Relaxed structures from a DFT study of interstitial Na at the coherent twin boundary on (111) in Ge (Fd-3m)

They can include metastable forms, forms that only their symmetry keeps from distorting, and reference structures, such as a clean host or a free molecule. Many lattices were held, and may come from another functional. Learned potentials proposed many of the starting structures, and made any amorphous part.

A periodic cell with the fault and a point defect at one site (240 Ge and 1 Na atoms, charge +1), relaxed in r2SCAN:
241
Lattice="12.0491 -6.9566 0 0 13.9131 0 0 0 32.8123" pbc="T T T"
Ge 6.025 -3.478 2.442
Ge 10.036 -3.474 2.436
Ge -0.001 0 2.441
Ge 4.019 0 2.441
Ge 8.034 0.002 2.442
Ge 2.009 3.482 2.441
Ge 6.032 3.483 2.436
Ge 10.043 3.479 2.442
Ge 0 6.957 2.442
Ge 4.018 6.957 2.442
Ge 8.034 6.959 2.442
Ge 2.009 10.429 2.436
Ge 12.044 -4.632 3.244
Ge 4.024 2.324 3.244
Ge 2.01 12.748 3.244
Ge 8.033 -4.636 3.258
Ge 6.028 -1.159 3.256
Ge 10.041 -1.157 3.258
Ge 8.036 2.321 3.258
Ge 2.01 5.8 3.256
Ge 6.027 5.799 3.258
Ge 10.041 5.798 3.256
Ge 0.001 9.275 3.258
Ge 4.018 9.275 3.258
Ge 8.029 -4.636 5.713
Ge 12.026 -4.625 5.697
Ge 6.028 -1.161 5.711
Ge 10.038 -1.157 5.713
Ge 4.038 2.332 5.697
Ge 8.036 2.32 5.713
Ge 2.008 5.801 5.711
Ge 6.027 5.799 5.713
Ge 10.037 5.795 5.711
Ge 0 9.272 5.713
Ge 4.017 9.272 5.713
Ge 2.008 12.728 5.697
Ge 2.008 1.16 6.424
Ge 4.024 -2.323 6.532
Ge 8.034 -2.319 6.538
Ge 6.032 1.156 6.533
Ge 10.042 1.16 6.538
Ge 0 4.646 6.532
Ge 4.017 4.646 6.532
Ge 8.033 4.637 6.538
Ge 12.043 4.634 6.532
Ge 2.009 8.117 6.538
Ge 6.025 8.116 6.538
Ge 10.034 8.113 6.532
Ge 2.008 1.159 8.872
Ge 8.03 -2.318 9.017
Ge 12.043 -2.3 9.01
Ge 6.044 1.154 9.011
Ge 10.041 1.159 9.017
Ge 8.035 4.639 9.017
Ge 12.035 4.622 9.011
Ge 4.022 4.656 9.011
Ge 2.008 8.113 9.017
Ge 6.024 8.115 9.017
Ge 10.021 8.111 9.011
Ge 4.03 11.579 9.011
Ge 12.009 -4.616 9.819
Ge 6.024 -1.161 9.846
Ge 10.032 -1.156 9.844
Ge 4.052 2.339 9.819
Ge 8.039 2.323 9.844
Ge 2.007 5.796 9.846
Ge 6.032 5.8 9.844
Ge 10.04 5.796 9.846
Ge -0.001 9.265 9.844
Ge 4.015 9.265 9.844
Ge 8.024 9.279 9.844
Ge 2.007 12.708 9.819
Na 2.001 1.155 11.482
Ge 6.04 -1.17 12.302
Ge 10.031 -1.137 12.3
Ge 8.056 2.314 12.3
Ge 12.032 2.298 12.3
Ge 2.007 5.814 12.302
Ge 6.032 5.819 12.299
Ge 10.023 5.786 12.302
Ge 4.031 9.255 12.3
Ge 8.006 9.27 12.3
Ge 11.926 -4.569 12.356
Ge 4.133 2.386 12.355
Ge 2.007 12.612 12.357
Ge 8.028 0.007 13.137
Ge 12.042 -0.009 13.137
Ge 10.047 3.475 13.137
Ge 4.02 6.948 13.137
Ge 8.034 6.963 13.137
Ge 6.014 10.432 13.137
Ge 9.946 -3.426 13.171
Ge 4.049 -0.023 13.16
Ge 2.005 3.517 13.16
Ge 6.113 3.529 13.169
Ge 12.011 6.934 13.16
Ge 2.006 10.326 13.171
Ge 10.031 -3.473 15.623
Ge 4.021 -0.003 15.613
Ge 8.035 0 15.595
Ge 12.047 0 15.595
Ge 2.008 3.483 15.613
Ge 6.034 3.483 15.622
Ge 10.04 3.476 15.595
Ge 4.018 6.957 15.595
Ge 8.03 6.957 15.595
Ge 12.044 6.953 15.612
Ge 2.008 10.423 15.623
Ge 6.024 10.432 15.595
Ge 8.021 -2.314 16.426
Ge 12.046 -2.314 16.421
Ge 2.007 1.158 16.416
Ge 6.03 1.158 16.421
Ge 10.04 1.159 16.416
Ge 4.018 4.642 16.421
Ge 8.042 4.643 16.425
Ge 12.044 4.632 16.421
Ge 2.007 8.103 16.426
Ge 6.024 8.115 16.416
Ge 10.034 8.114 16.421
Ge 4.019 11.588 16.421
Ge 10.039 -5.796 18.877
Ge 8.029 -2.316 18.881
Ge 12.047 -2.318 18.878
Ge 2.008 1.159 18.874
Ge 6.026 1.16 18.878
Ge 10.041 1.159 18.873
Ge 4.018 4.638 18.878
Ge 8.037 4.64 18.88
Ge 2.008 8.111 18.881
Ge 6.025 8.116 18.873
Ge 0 11.592 18.878
Ge 4.016 11.592 18.878
Ge 8.03 -4.637 19.691
Ge 2.008 -1.16 19.689
Ge 6.022 -1.158 19.694
Ge 10.039 -1.158 19.691
Ge -0.001 2.318 19.689
Ge 4.016 2.318 19.689
Ge 8.034 2.319 19.691
Ge 2.008 5.793 19.694
Ge 6.026 5.798 19.691
Ge 10.043 5.798 19.694
Ge -0.001 9.273 19.691
Ge 4.016 9.273 19.691
Ge 8.033 -4.637 22.144
Ge 2.009 -1.159 22.143
Ge 6.024 -1.158 22.147
Ge 10.042 -1.158 22.145
Ge 0.001 2.32 22.143
Ge 4.017 2.32 22.143
Ge 8.035 2.32 22.144
Ge 2.009 5.796 22.147
Ge 6.026 5.799 22.144
Ge 10.043 5.799 22.147
Ge 0.001 9.276 22.145
Ge 4.018 9.276 22.145
Ge 6.024 -3.478 22.963
Ge 10.041 -3.478 22.962
Ge 0.001 0.001 22.963
Ge 4.016 0.001 22.963
Ge 8.033 0.001 22.963
Ge 2.009 3.477 22.963
Ge 6.025 3.479 22.961
Ge 10.042 3.479 22.963
Ge 0 6.957 22.963
Ge 4.017 6.957 22.963
Ge 8.033 6.957 22.963
Ge 2.009 10.435 22.962
Ge 6.025 -3.477 25.439
Ge 10.042 -3.477 25.439
Ge 0.001 0.001 25.439
Ge 4.016 0.001 25.44
Ge 8.033 0.001 25.44
Ge 2.009 3.478 25.44
Ge 6.025 3.479 25.438
Ge 10.042 3.479 25.44
Ge 0.001 6.957 25.44
Ge 4.017 6.957 25.44
Ge 8.033 6.958 25.44
Ge 2.009 10.436 25.439
Ge 8.034 -4.636 26.257
Ge 2.01 -1.158 26.258
Ge 6.025 -1.158 26.257
Ge 10.042 -1.158 26.257
Ge 0.001 2.32 26.258
Ge 4.018 2.32 26.258
Ge 8.034 2.321 26.257
Ge 2.01 5.798 26.257
Ge 6.026 5.798 26.257
Ge 10.043 5.799 26.257
Ge 0.002 9.277 26.257
Ge 4.018 9.277 26.257
Ge 8.033 -4.636 28.711
Ge 2.009 -1.158 28.712
Ge 6.024 -1.158 28.71
Ge 10.041 -1.158 28.711
Ge 0 2.32 28.712
Ge 4.017 2.32 28.712
Ge 8.034 2.32 28.711
Ge 2.009 5.798 28.71
Ge 6.025 5.798 28.711
Ge 10.042 5.799 28.71
Ge 0.001 9.277 28.711
Ge 4.017 9.276 28.711
Ge 10.042 -5.795 29.525
Ge 4.018 -2.317 29.525
Ge 8.033 -2.317 29.524
Ge 2.009 1.161 29.526
Ge 6.026 1.161 29.525
Ge 10.042 1.161 29.525
Ge 0.001 4.64 29.525
Ge 4.018 4.64 29.525
Ge 8.035 4.64 29.524
Ge 2.009 8.116 29.524
Ge 6.026 8.118 29.525
Ge 0.001 11.596 29.525
Ge 10.041 -5.795 31.981
Ge 4.017 -2.318 31.982
Ge 8.032 -2.316 31.98
Ge 2.009 1.161 31.983
Ge 6.026 1.161 31.982
Ge 10.042 1.161 31.982
Ge 0 4.639 31.982
Ge 4.018 4.64 31.982
Ge 8.036 4.64 31.98
Ge 2.009 8.115 31.98
Ge 6.026 8.117 31.981
Ge 0.001 11.595 31.982
Ge 6.026 -3.477 32.797
Ge 10.04 -3.475 32.793
Ge 0.001 0.002 32.796
Ge 4.018 0.001 32.796
Ge 8.034 0.002 32.797
Ge 2.01 3.481 32.796
Ge 6.029 3.482 32.793
Ge 10.043 3.48 32.797
Ge 0.001 6.958 32.797
Ge 4.019 6.958 32.797
Ge 8.034 6.959 32.797
Ge 2.01 10.434 32.793

A periodic cell with the fault and a point defect at one site (240 Ge and 1 Na atoms, charge +1), relaxed in r2SCAN:
241
Lattice="12.0491 -6.9566 0 0 13.9131 0 0 0 32.8123" pbc="T T T"
Ge 12.045 -6.954 2.438
Ge 6.021 -3.477 2.438
Ge 10.036 -3.475 2.435
Ge 4.013 0.002 2.443
Ge 8.03 0.003 2.438
Ge 12.045 0.002 2.43
Ge 2.004 3.481 2.438
Ge 6.022 3.481 2.438
Ge 10.038 3.481 2.436
Ge 4.013 6.957 2.435
Ge 8.029 6.959 2.43
Ge 2.005 10.436 2.438
Ge 10.04 -1.156 3.249
Ge 12.046 2.319 3.248
Ge 2.003 5.802 3.248
Ge 6.024 5.802 3.248
Ge 10.035 5.801 3.248
Ge 8.03 9.275 3.248
Ge 12.044 -4.634 3.25
Ge 2.003 -1.158 3.255
Ge 6.023 -1.158 3.255
Ge 4.014 2.324 3.255
Ge 8.032 2.323 3.251
Ge 4.013 9.275 3.25
Ge 12.038 -4.632 5.704
Ge 6.021 -1.158 5.712
Ge 10.044 -1.155 5.702
Ge 4.011 2.324 5.712
Ge 8.033 2.324 5.705
Ge 12.042 2.312 5.702
Ge 1.997 5.805 5.702
Ge 6.026 5.805 5.702
Ge 10.027 5.802 5.702
Ge 4.011 9.271 5.704
Ge 8.03 9.269 5.702
Ge 2.001 12.755 5.712
Ge 10.038 -5.796 6.532
Ge 8.039 -2.323 6.508
Ge 12.047 -2.316 6.532
Ge 1.997 1.166 6.518
Ge 6.026 1.166 6.519
Ge 10.036 1.16 6.532
Ge 8.026 4.641 6.532
Ge 12.033 4.634 6.506
Ge 4.012 4.654 6.507
Ge 2.003 8.12 6.532
Ge 6.022 8.12 6.532
Ge 4.012 11.589 6.518
Ge 8.117 -2.368 8.98
Ge 1.965 1.182 8.99
Ge 6.052 1.182 8.992
Ge 10.032 1.153 9.011
Ge 0.002 4.643 9.011
Ge 8.018 4.642 9.011
Ge 11.947 4.585 8.977
Ge 4.01 4.747 8.979
Ge 1.997 8.125 9.011
Ge 6.025 8.125 9.011
Ge 10.037 8.111 9.011
Ge 4.008 11.556 8.99
Ge 12.025 -4.625 9.85
Ge 6.137 -1.226 9.802
Ge 8.042 2.331 9.85
Ge 4.008 2.462 9.802
Ge 4.01 9.258 9.85
Ge 1.874 12.683 9.8
Ge 10.058 -1.153 9.853
Ge 12.033 2.296 9.853
Ge 1.985 5.819 9.853
Ge 6.034 5.819 9.853
Ge 10.008 5.804 9.853
Ge 8.035 9.255 9.853
Na 3.997 -0.001 10.665
Ge 8.035 -4.638 12.309
Ge 12.043 -4.633 12.306
Ge 6.056 -1.177 12.337
Ge 10.043 -1.16 12.309
Ge 8.029 2.324 12.306
Ge 12.036 2.318 12.309
Ge 4.011 2.366 12.337
Ge 2.003 5.81 12.309
Ge 6.019 5.81 12.309
Ge 10.028 5.796 12.309
Ge 4.011 9.278 12.306
Ge 1.963 12.734 12.338
Ge 10.037 -3.476 13.132
Ge 8.046 0.009 13.138
Ge 12.043 0.003 13.132
Ge 1.987 3.496 13.138
Ge 6.034 3.496 13.138
Ge 10.033 3.481 13.132
Ge 4.011 6.962 13.132
Ge 8.027 6.96 13.132
Ge 12.022 6.966 13.139
Ge 1.997 10.417 13.139
Ge 6.023 10.419 13.138
Ge 4.01 0.003 13.275
Ge 6.025 -3.48 15.596
Ge 10.037 -3.475 15.59
Ge 8.035 0.002 15.596
Ge 12.044 0.004 15.591
Ge 2.001 3.489 15.596
Ge 6.022 3.49 15.596
Ge 10.035 3.482 15.59
Ge 4.011 6.962 15.59
Ge 8.028 6.96 15.591
Ge 12.037 6.959 15.596
Ge 1.998 10.433 15.597
Ge 4.011 0.004 15.704
Ge 10.031 -5.792 16.413
Ge 8.03 -2.317 16.412
Ge 12.04 -2.313 16.413
Ge 1.98 1.176 16.429
Ge 6.041 1.176 16.429
Ge 10.039 1.165 16.413
Ge 4.011 4.644 16.412
Ge 8.031 4.643 16.413
Ge 12.041 4.639 16.412
Ge 2.002 8.115 16.413
Ge 6.019 8.115 16.413
Ge 4.011 11.572 16.429
Ge 10.035 -5.793 18.87
Ge 8.029 -2.316 18.869
Ge 12.043 -2.314 18.871
Ge 1.997 1.167 18.884
Ge 6.026 1.167 18.884
Ge 10.038 1.164 18.87
Ge 4.012 4.643 18.869
Ge 8.03 4.642 18.87
Ge 12.044 4.641 18.869
Ge 2.003 8.118 18.871
Ge 6.02 8.118 18.87
Ge 4.012 11.59 18.884
Ge 8.026 -4.635 19.686
Ge 12.038 -4.631 19.692
Ge 6.022 -1.157 19.686
Ge 10.035 -1.155 19.685
Ge 4.011 2.324 19.686
Ge 8.034 2.326 19.692
Ge 12.045 2.322 19.685
Ge 2.002 5.799 19.686
Ge 6.02 5.799 19.685
Ge 10.036 5.801 19.685
Ge 4.011 9.271 19.692
Ge 2.001 12.756 19.686
Ge 8.029 -4.634 22.14
Ge 12.043 -4.632 22.144
Ge 2.004 -1.156 22.14
Ge 6.022 -1.156 22.14
Ge 10.037 -1.155 22.14
Ge 4.013 2.323 22.14
Ge 8.032 2.324 22.144
Ge 12.046 2.323 22.139
Ge 2.005 5.8 22.14
Ge 6.021 5.801 22.139
Ge 10.038 5.801 22.139
Ge 4.013 9.276 22.144
Ge 12.044 -6.953 22.958
Ge 6.02 -3.475 22.959
Ge 10.035 -3.474 22.96
Ge 4.012 0.003 22.957
Ge 8.029 0.004 22.959
Ge 12.045 0.003 22.957
Ge 2.003 3.482 22.959
Ge 6.021 3.482 22.958
Ge 10.039 3.483 22.96
Ge 4.012 6.957 22.96
Ge 8.029 6.96 22.958
Ge 2.004 10.437 22.959
Ge 12.046 -6.954 25.435
Ge 6.022 -3.476 25.435
Ge 10.038 -3.475 25.437
Ge 4.014 0.002 25.434
Ge 8.03 0.002 25.435
Ge 12.046 0.002 25.435
Ge 2.006 3.481 25.435
Ge 6.022 3.481 25.435
Ge 10.039 3.481 25.436
Ge 4.014 6.958 25.437
Ge 8.03 6.959 25.435
Ge 2.005 10.437 25.435
Ge 8.031 -4.635 26.254
Ge 12.048 -4.635 26.253
Ge 2.007 -1.157 26.253
Ge 6.023 -1.156 26.253
Ge 10.039 -1.156 26.254
Ge 4.015 2.321 26.253
Ge 8.031 2.322 26.253
Ge 12.048 2.321 26.254
Ge 2.006 5.8 26.254
Ge 6.023 5.8 26.254
Ge 10.039 5.8 26.254
Ge 4.015 9.278 26.253
Ge 8.03 -4.636 28.707
Ge 12.047 -4.636 28.707
Ge 2.006 -1.158 28.707
Ge 6.022 -1.157 28.707
Ge 10.038 -1.158 28.708
Ge 4.014 2.32 28.707
Ge 8.03 2.32 28.707
Ge 12.046 2.32 28.708
Ge 2.006 5.799 28.707
Ge 6.022 5.799 28.708
Ge 10.038 5.799 28.707
Ge 4.014 9.278 28.707
Ge 10.04 -5.795 29.52
Ge 4.014 -2.316 29.522
Ge 8.031 -2.316 29.521
Ge 12.047 -2.317 29.521
Ge 2.007 1.161 29.522
Ge 6.022 1.161 29.522
Ge 10.038 1.162 29.521
Ge 4.014 4.639 29.521
Ge 8.031 4.639 29.521
Ge 12.048 4.64 29.521
Ge 2.007 8.118 29.521
Ge 6.022 8.119 29.521
Ge 10.039 -5.795 31.977
Ge 4.013 -2.316 31.979
Ge 8.029 -2.317 31.977
Ge 12.046 -2.318 31.977
Ge 2.006 1.161 31.979
Ge 6.021 1.161 31.979
Ge 10.037 1.162 31.977
Ge 4.013 4.639 31.977
Ge 8.03 4.639 31.977
Ge 12.047 4.64 31.977
Ge 2.006 8.118 31.977
Ge 6.021 8.118 31.977
Ge 12.047 -6.954 32.793
Ge 6.022 -3.476 32.793
Ge 10.038 -3.476 32.791
Ge 4.014 0.002 32.797
Ge 8.03 0.002 32.794
Ge 12.047 0.002 32.788
Ge 2.006 3.481 32.793
Ge 6.022 3.481 32.793
Ge 10.039 3.481 32.792
Ge 4.014 6.958 32.791
Ge 8.03 6.959 32.787
Ge 2.006 10.437 32.794
